Relaxed point defects in Y3Cu3Sb4 (I-43d)

Each is one defect in a periodic cell, named by the atoms that it adds and removes. Nearby atoms may have rearranged, and its site needn't be the most stable one. Unless it was free, the lattice is the bulk crystal's, which may come from another functional.

One Cu vacancy (Cu35Sb48Y36, charge -1), relaxed in r2SCAN:
119
Lattice="-9.5691 0 9.5691 -9.5691 0 -9.5691 -4.7845 -14.3536 -4.7845" pbc="T T T"
Cu -13.165 -9.561 -11.968
Sb -11.222 -11.204 -11.222
Y -14.354 -11.955 -10.755
Cu -11.964 -13.153 -9.574
Y -11.96 -8.371 -9.572
Sb -8.826 -8.814 -8.816
Sb -10.328 -5.521 -8.813
Y -9.565 -11.953 -8.395
Cu -14.356 -7.176 -8.372
Y -9.569 -2.389 -8.375
Sb -16.001 -12.707 -7.906
Sb -12.707 -11.198 -7.933
Y -13.15 -14.336 -7.174
Cu -8.356 -14.346 -7.211
Y -15.556 -9.568 -7.172
Cu -10.766 -9.564 -7.171
Y -13.174 -4.774 -7.173
Cu -8.378 -4.78 -7.178
Cu -10.762 0.001 -7.174
Cu -17.921 -14.35 -7.145
Sb -12.712 -7.928 -6.429
Sb -16.002 -6.42 -6.425
Sb -6.434 -6.432 -6.43
Cu -14.357 -11.949 -5.986
Y -9.571 -7.173 -5.97
Cu -14.353 -2.378 -5.974
Sb -19.867 -13.604 -5.522
Sb -10.305 -13.602 -5.548
Sb -18.381 -10.332 -5.531
Sb -8.821 -10.328 -5.533
Sb -10.319 -4.029 -5.531
Sb -8.821 -0.753 -5.528
Y -7.169 -13.163 -4.798
Y -21.528 -10.777 -4.785
Y -11.963 -10.803 -4.792
Cu -16.754 -8.375 -4.776
Cu -7.185 -8.373 -4.779
Cu -11.962 -5.979 -4.792
Y -7.169 -3.575 -4.788
Y -11.96 -1.192 -4.773
Y -16.682 -13.249 -4.67
Sb -23.171 -13.607 -4.036
Sb -13.601 -13.596 -4.046
Sb -15.102 -10.32 -4.034
Sb -5.536 -10.311 -4.035
Sb -13.605 -4.036 -4.03
Sb -15.086 -0.736 -4.014
Sb -5.516 -0.734 -4.043
Cu -19.127 -11.966 -3.586
Cu -9.562 -11.975 -3.587
Y -14.352 -7.186 -3.575
Y -4.784 -7.168 -3.593
Cu -9.563 -2.391 -3.58
Sb -20.785 -7.915 -3.147
Sb -11.211 -7.928 -3.144
Sb -17.498 -6.421 -3.141
Sb -7.932 -6.418 -3.142
Y -20.312 -14.35 -2.389
Y -17.972 -9.566 -2.38
Cu -13.157 -9.599 -2.393
Y -8.391 -9.568 -2.39
Cu -15.549 -4.79 -2.391
Y -10.764 -4.783 -2.387
Cu -5.982 -4.779 -2.397
Sb -17.481 -12.703 -1.642
Sb -7.919 -12.715 -1.645
Sb -11.226 -11.233 -1.646
Sb -17.482 -3.151 -1.637
Sb -7.925 -3.143 -1.64
Sb -11.209 -1.655 -1.627
Y -14.406 -12.076 -1.282
Cu -19.146 -7.162 -1.192
Cu -9.577 -7.167 -1.187
Y -14.347 -2.395 -1.167
Y -4.782 -2.379 -1.203
Sb -15.091 -8.84 -0.758
Sb -5.54 -8.811 -0.75
Sb -13.611 -5.551 -0.75
Sb -4.043 -5.533 -0.747
Cu -11.966 -13.162 0.01
Cu -16.743 -10.752 -0.012
Cu -7.177 -10.766 -0.005
Y -11.962 -8.381 -0.003
Y -16.748 -5.985 0
Y -7.187 -5.972 0.002
Cu -11.967 -3.602 0.005
Cu -2.403 -3.576 -0.001
Cu -16.738 -1.194 -0.002
Cu -7.176 -1.188 -0.016
Sb -8.828 -8.822 0.752
Sb -10.31 -5.505 0.764
Y -9.565 -11.968 1.214
Cu -14.353 -7.192 1.194
Y -9.622 -2.273 1.288
Sb -15.988 -12.698 1.622
Sb -12.714 -11.207 1.635
Sb -16.001 -3.141 1.646
Sb -6.435 -3.121 1.64
Sb -12.703 -1.65 1.641
Sb -3.142 -1.631 1.645
Y -15.546 -9.572 2.391
Cu -10.765 -9.572 2.401
Y -13.191 -4.777 2.384
Cu -8.377 -4.75 2.391
Y -5.995 -0.002 2.396
Sb -12.704 -7.925 3.139
Cu -14.351 -11.961 3.586
Y -9.566 -7.167 3.589
Cu -14.349 -2.383 3.592
Sb -10.318 -4.014 4.038
Sb -8.822 -0.762 4.052
Y -11.904 -1.105 4.666
Cu -11.96 -5.967 4.766
Y -7.173 -3.553 4.789
Sb -13.597 -4.023 5.535
Cu -9.564 -2.399 5.993
Y -10.771 -4.775 7.177
Y -8.362 -0.007 7.178
Sb -11.221 -1.637 7.9

One Y vacancy (Cu36Sb48Y35, charge -3), relaxed in r2SCAN:
119
Lattice="-9.5691 0 9.5691 -9.5691 0 -9.5691 -4.7845 -14.3536 -4.7845" pbc="T T T"
Sb -13.637 -13.575 -13.605
Cu -13.152 -9.567 -11.968
Sb -11.229 -11.256 -11.216
Y -14.319 -11.983 -10.768
Cu -11.965 -13.223 -9.631
Cu -16.739 -10.781 -9.575
Y -11.949 -8.415 -9.586
Sb -8.821 -8.826 -8.821
Sb -10.322 -5.525 -8.814
Y -9.588 -11.983 -8.443
Cu -14.343 -7.19 -8.376
Y -9.533 -2.372 -8.368
Sb -15.994 -12.718 -7.925
Sb -12.716 -11.223 -7.93
Cu -8.38 -14.345 -7.184
Y -15.553 -9.58 -7.171
Cu -10.761 -9.587 -7.175
Y -13.164 -4.783 -7.18
Cu -8.369 -4.778 -7.178
Cu -10.778 -0.005 -7.175
Sb -12.705 -7.944 -6.437
Sb -15.994 -6.439 -6.428
Sb -6.43 -6.419 -6.428
Cu -14.364 -11.967 -5.974
Y -9.567 -7.177 -5.984
Cu -14.363 -2.391 -5.98
Sb -19.878 -13.606 -5.5
Sb -10.324 -13.596 -5.539
Sb -18.391 -10.335 -5.514
Sb -8.824 -10.325 -5.528
Sb -10.323 -4.041 -5.535
Sb -8.851 -0.789 -5.535
Y -16.783 -13.168 -4.769
Y -7.177 -13.148 -4.796
Y -21.519 -10.843 -4.759
Y -11.973 -10.79 -4.791
Cu -16.756 -8.38 -4.768
Cu -7.184 -8.366 -4.782
Cu -11.961 -5.99 -4.8
Y -7.156 -3.513 -4.814
Y -11.967 -1.217 -4.779
Sb -5.532 -0.739 -4.066
Sb -13.604 -13.615 -4.048
Sb -15.11 -10.317 -4.024
Sb -5.538 -10.301 -4.034
Sb -13.609 -4.044 -4.038
Sb -15.107 -0.753 -4.026
Cu -9.572 -11.969 -3.584
Y -14.356 -7.177 -3.582
Y -4.778 -7.169 -3.59
Cu -9.592 -2.402 -3.584
Cu -19.153 -12.041 -3.523
Sb -20.778 -7.924 -3.146
Sb -11.211 -7.928 -3.145
Sb -17.497 -6.424 -3.132
Sb -7.931 -6.423 -3.141
Y -17.999 -9.619 -2.387
Cu -13.155 -9.568 -2.397
Y -8.375 -9.575 -2.387
Cu -15.548 -4.773 -2.389
Y -10.767 -4.792 -2.388
Cu -5.984 -4.785 -2.402
Cu -13.161 -0.009 -2.392
Y -8.365 -0.005 -2.439
Sb -7.924 -3.147 -1.66
Sb -17.468 -12.718 -1.621
Sb -7.927 -12.717 -1.642
Sb -11.217 -11.218 -1.638
Sb -17.493 -3.13 -1.641
Sb -11.221 -1.66 -1.637
Y -14.355 -11.957 -1.177
Cu -19.137 -7.172 -1.188
Cu -9.566 -7.188 -1.191
Y -4.79 -2.375 -1.235
Y -14.369 -2.371 -1.113
Sb -15.095 -8.799 -0.753
Sb -4.036 -5.541 -0.755
Sb -5.535 -8.825 -0.75
Sb -13.602 -5.531 -0.745
Cu -11.965 -13.161 0.016
Cu -16.726 -10.749 -0.02
Y -11.957 -8.375 0.007
Y -7.174 -5.998 -0.006
Y -16.741 -5.944 0.01
Cu -11.944 -3.603 0.015
Cu -2.397 -3.583 0.001
Cu -7.173 -1.2 -0.02
Cu -16.736 -1.128 0.058
Sb -8.822 -8.838 0.76
Sb -10.308 -5.548 0.754
Y -9.575 -11.982 1.243
Cu -14.345 -7.169 1.198
Y -9.571 -2.398 1.193
Sb -16.004 -12.695 1.632
Sb -16.009 -3.094 1.644
Sb -6.427 -3.143 1.636
Sb -12.688 -1.635 1.619
Sb -3.149 -1.643 1.639
Sb -12.713 -11.21 1.657
Y -13.149 -14.346 2.444
Y -15.551 -9.56 2.391
Cu -10.77 -9.575 2.413
Cu -8.367 -4.791 2.392
Y -13.207 -4.725 2.392
Cu -10.752 -0.003 2.395
Y -5.99 -0.003 2.394
Sb -12.709 -7.918 3.14
Cu -14.37 -2.311 3.529
Cu -14.384 -11.951 3.586
Y -9.565 -7.184 3.604
Sb -10.318 -4.035 4.032
Sb -8.82 -0.752 4.051
Cu -11.96 -5.973 4.77
Y -7.183 -3.577 4.789
Y -12.004 -1.191 4.765
Sb -13.606 -4.031 5.521
Cu -9.571 -2.391 5.98
Y -10.763 -4.783 7.177
Sb -11.217 -1.644 7.918
